Relaxed surfaces of CaGa2O4 (Pna21)

Miller indices refer to the conventional cell with roughly a = 10.2 Å, b = 7.7 Å, c = 9.0 Å. A slab's termination, or an adsorbate's site, needn't be the most stable one. Unless it was free, the lattice is the bulk crystal's, which may come from another functional.

A (110) slab (16 Ca, 32 Ga and 64 O atoms), relaxed in r2SCAN with the first 39 atoms held:
112
Lattice="9.1339 0 0 0 12.8989 0 0 0 27.147" pbc="T T F"
Ga 7.729 3.496 11.286
Ca 0.445 7.472 11.686
O 2.921 7.723 11.654
Ca 0.445 0.96 11.769
O 2.921 1.001 12.019
O 3.227 4.403 11.96
O 0.148 3.499 12.312
O 6.347 4.052 12.35
Ga 6.139 5.874 12.343
O 7.794 11.551 12.483
Ga 3.153 6.134 12.6
O 7.714 6.714 12.703
Ga 6.15 12.366 12.673
O 1.78 11.276 12.929
Ca 4.572 2.706 12.984
Ca 4.572 9.13 13.018
Ga 3.163 12.453 13.163
O 4.775 6.521 13.407
O 4.715 11.469 13.45
O 6.205 1.003 13.72
O 1.638 6.276 13.697
O 0.208 0.757 14.011
O 0.148 8.709 13.968
Ga 7.729 7.724 14.255
Ca 0.005 4.572 14.434
Ca 0.005 11.048 14.399
O 6.347 8.901 14.488
O 3.147 0.565 14.715
Ga 1.583 7.811 14.744
Ga 7.72 1.144 14.818
O 3.227 8.626 14.935
Ga 1.572 1.404 15.075
O 1.78 3.226 15.068
O 4.715 3.78 15.106
O 7.488 6.278 15.398
O 7.794 2.876 15.458
Ca 5.012 6.319 15.649
Ca 5.012 12.706 15.732
O 7.488 12.454 15.764
O 0.162 5.537 7.687
O 0.402 11.285 7.723
O 6.161 5.212 7.859
O 0.099 0.95 8.153
Ca 0.534 3.188 8.272
O 6.395 0.216 8.396
Ga 8.048 12.334 8.358
O 2.687 4.629 8.549
Ca 9.094 9.213 8.544
Ga 7.717 5.758 8.575
Ga 1.43 12.608 8.556
Ga 1.561 6.026 8.774
O 3.179 0.095 8.868
O 1.804 7.852 8.907
O 4.789 8.681 9.058
O 7.759 7.482 9.311
O 7.339 10.76 9.288
Ca 4.922 11.203 9.254
Ca 4.73 4.511 9.385
O 7.888 4.166 9.604
Ga 3.199 8.469 9.933
Ga 6.165 1.086 9.991
Ga 6.117 7.909 10.039
Ga 3.204 1.376 10.2
O 4.785 2.324 10.178
O 1.676 2.477 10.152
O 0.825 12.269 10.314
O 3.092 10.258 10.433
O 1.037 5.622 10.56
O 5.49 6.291 10.682
O 0.191 9.559 10.922
O 7.57 1.677 10.992
O 5.456 12.571 11.005
Ga 7.635 10.359 11.063
Ga 1.529 10.819 11.147
Ga 1.587 4.003 11.197
O 6.305 9.138 11.462
Ga 3.137 3.863 16.031
Ga 6.143 3.298 16.201
Ga 6.026 9.386 16.219
O 1.596 10.832 16.294
Ga 3.048 9.722 16.392
O 3.118 5.619 16.497
O 4.683 10.631 16.549
O 1.133 7.752 16.554
O 0.99 0.955 16.757
O 5.425 1.753 17.029
O 0.225 5.017 17.122
Ga 7.731 5.893 17.194
O 7.453 10.008 17.176
O 5.301 7.975 17.307
O 6.193 4.785 17.372
Ga 1.609 6.185 17.39
Ga 7.71 11.85 17.528
Ga 1.542 12.291 17.47
Ca 0.376 2.854 17.689
O 2.895 3.172 17.784
Ca 0.303 9.251 17.997
O 3.243 12.791 18.131
Ga 3.823 1.649 18.176
O 2.978 9.338 18.318
O 7.991 7.25 18.413
O 0.152 11.617 18.459
O 6.312 12.494 18.57
Ga 3.74 7.704 18.688
Ga 6.409 1.463 18.835
Ca 4.59 11.09 18.792
O 7.94 2.254 18.93
Ca 4.441 4.674 19.002
O 2.49 6.407 18.975
Ga 6.416 7.975 18.982
O 4.864 2.202 19.586
O 5.068 6.886 19.688

A (110) slab (16 Ca, 32 Ga and 64 O atoms), relaxed in r2SCAN with the first 39 atoms held:
112
Lattice="9.1339 0 0 0 12.8989 0 0 0 27.147" pbc="T T F"
Ga 7.729 3.496 11.286
Ca 0.445 7.472 11.686
O 2.921 7.723 11.654
Ca 0.445 0.96 11.769
O 2.921 1.001 12.019
O 3.227 4.403 11.96
O 0.148 3.499 12.312
O 6.347 4.052 12.35
Ga 6.139 5.874 12.343
O 7.794 11.551 12.483
Ga 3.153 6.134 12.6
O 7.714 6.714 12.703
Ga 6.15 12.366 12.673
O 1.78 11.276 12.929
Ca 4.572 2.706 12.984
Ca 4.572 9.13 13.018
Ga 3.163 12.453 13.163
O 4.775 6.521 13.407
O 4.715 11.469 13.45
O 6.205 1.003 13.72
O 1.638 6.276 13.697
O 0.208 0.757 14.011
O 0.148 8.709 13.968
Ga 7.729 7.724 14.255
Ca 0.005 4.572 14.434
Ca 0.005 11.048 14.399
O 6.347 8.901 14.488
O 3.147 0.565 14.715
Ga 1.583 7.811 14.744
Ga 7.72 1.144 14.818
O 3.227 8.626 14.935
Ga 1.572 1.404 15.075
O 1.78 3.226 15.068
O 4.715 3.78 15.106
O 7.488 6.278 15.398
O 7.794 2.876 15.458
Ca 5.012 6.319 15.649
Ca 5.012 12.706 15.732
O 7.488 12.454 15.764
O 0.148 5.523 7.709
O 0.405 11.281 7.726
O 6.094 5.476 7.872
O 0.099 0.942 8.152
Ca 0.512 3.187 8.296
O 6.4 0.215 8.401
Ga 8.049 12.326 8.367
O 2.68 4.615 8.554
Ga 7.71 5.754 8.61
Ca 9.1 9.203 8.552
Ga 1.435 12.604 8.558
Ga 1.559 6.018 8.783
O 3.181 0.096 8.87
O 1.812 7.844 8.902
O 4.797 8.687 9.065
O 7.34 10.755 9.291
Ca 4.922 11.203 9.257
Ca 4.75 4.523 9.357
O 7.794 7.476 9.375
O 7.822 4.13 9.587
Ga 3.202 8.465 9.933
Ga 6.166 1.09 9.994
Ga 6.124 7.906 10.039
Ga 3.206 1.381 10.2
O 4.785 2.33 10.163
O 1.671 2.472 10.158
O 0.82 12.268 10.312
O 3.087 10.257 10.424
O 1.035 5.619 10.565
O 5.483 6.293 10.684
O 0.193 9.561 10.925
O 7.57 1.671 11
O 5.453 12.575 11.006
Ga 7.636 10.355 11.068
Ga 1.53 10.82 11.147
Ga 1.588 4.002 11.2
O 6.301 9.141 11.464
Ga 3.137 3.864 16.03
Ga 6.143 3.299 16.201
Ga 6.026 9.386 16.219
O 1.597 10.833 16.293
Ga 3.048 9.721 16.393
O 3.113 5.622 16.484
O 4.684 10.631 16.549
O 1.132 7.753 16.554
O 0.99 0.956 16.758
O 5.426 1.753 17.028
O 0.223 5.019 17.124
Ga 7.73 5.895 17.196
O 7.456 10.009 17.171
O 5.302 7.974 17.307
O 6.191 4.786 17.372
Ga 1.609 6.184 17.388
Ga 7.711 11.85 17.528
Ga 1.543 12.291 17.47
Ca 0.376 2.855 17.689
O 2.896 3.175 17.784
Ca 0.302 9.25 17.998
O 3.244 12.792 18.13
Ga 3.824 1.651 18.175
O 2.98 9.337 18.318
O 7.989 7.252 18.414
O 0.153 11.617 18.459
O 6.314 12.495 18.569
Ga 3.744 7.703 18.687
Ga 6.409 1.463 18.834
Ca 4.592 11.09 18.791
O 7.94 2.256 18.93
Ca 4.444 4.674 19.006
O 2.497 6.402 18.97
Ga 6.417 7.98 18.988
O 4.865 2.203 19.585
O 5.071 6.885 19.689

A (010) slab (16 Ca, 32 Ga and 64 O atoms), relaxed in r2SCAN with the first 48 atoms held:
112
Lattice="9.1339 0 0 0 10.3278 0 0 0 30.5795" pbc="T T F"
O 4.715 0.95 12.46
O 3.147 3.305 12.642
O 1.78 0.484 12.761
Ga 7.72 3.831 12.907
Ga 1.572 4.193 12.857
O 6.205 8.224 13.015
Ga 6.15 6.367 13.096
O 7.794 0.436 13.284
Ga 3.163 1.566 13.28
O 0.208 3.037 13.322
O 7.794 5.6 13.432
Ga 3.163 6.73 13.436
O 0.208 8.201 13.394
Ga 6.15 1.203 13.619
O 6.205 3.06 13.701
Ga 7.72 8.995 13.809
Ga 1.572 9.357 13.859
O 1.78 5.648 13.954
O 3.147 8.469 14.073
O 4.715 6.114 14.255
O 5.559 0.322 15.108
O 2.921 2.039 15.062
Ca 0.445 1.856 15.238
Ca 4.572 3.982 15.311
Ca 0.005 6.346 15.268
Ca 5.012 8.471 15.342
O 7.488 8.289 15.518
O 0.992 10.005 15.472
O 0.148 4.214 16.324
O 7.714 1.859 16.506
O 6.347 4.68 16.625
Ga 6.139 0.971 16.721
Ga 3.153 1.333 16.771
O 1.638 7.268 16.879
Ga 1.583 9.125 16.96
Ga 7.729 3.598 17.144
O 3.227 4.727 17.148
O 4.775 2.127 17.186
O 4.775 7.291 17.258
Ga 7.729 8.762 17.3
O 3.227 9.891 17.296
Ga 1.583 3.961 17.483
O 1.638 2.104 17.565
Ga 6.139 6.135 17.723
Ga 3.153 6.497 17.673
O 6.347 9.844 17.818
O 7.714 7.023 17.937
O 0.148 9.378 18.119
Ca 0.481 1.786 7.829
O 1.999 0.272 7.871
O 8.852 8.728 7.961
Ca 8.882 6.428 8.193
O 7.521 2.034 8.524
O 0.349 4.095 8.529
O 6.894 5.085 8.731
Ga 1.457 9.096 8.98
Ga 6.138 1.169 9.246
O 1.679 7.192 9.162
Ga 2.979 0.949 9.34
O 4.546 1.931 9.362
Ga 7.83 3.699 9.406
O 4.851 7.378 9.539
Ga 7.902 8.968 9.527
O 3.356 4.725 9.736
Ga 1.705 3.995 9.844
O 1.626 2.135 9.909
Ga 3.268 6.568 9.917
O 6.38 9.893 9.928
Ga 6.214 6.277 9.956
O 7.807 7.217 10.141
O 2.988 9.63 10.054
O 0.24 9.594 10.425
O 7.447 3.072 11.114
Ca 4.839 3.452 11.207
O 0.862 4.82 11.255
Ca 4.605 9.055 11.396
O 5.729 5.483 11.544
Ca 0.572 7.117 11.467
Ca 0.065 1.215 11.569
O 2.964 7.138 11.674
O 7.531 3.189 18.905
O 1.162 4.845 19.036
Ca 4.632 9.113 19.01
Ca 5.139 3.211 19.112
Ca 0.038 1.273 19.184
O 5.429 5.508 19.324
Ca 0.272 6.876 19.373
O 2.88 7.256 19.466
O 4.807 0.734 20.154
O 3.24 3.111 20.439
O 7.555 0.698 20.525
Ga 1.647 4.051 20.624
O 1.813 0.435 20.651
Ga 7.835 3.76 20.662
Ga 6.272 6.333 20.735
O 6.193 8.192 20.671
O 7.923 5.603 20.843
O 0.284 2.95 21.04
Ga 3.335 1.359 21.052
Ga 3.263 6.629 21.173
O 9.113 8.397 21.218
Ga 7.546 9.379 21.239
Ga 1.571 9.158 21.333
O 6.246 3.136 21.418
Ga 6.024 1.231 21.6
O 2.327 5.243 21.848
O 4.916 6.233 22.051
O 2.954 8.294 22.056
Ca 4.315 3.9 22.386
O 4.285 1.599 22.619
O 6.566 10.055 22.708
Ca 5.048 8.542 22.751
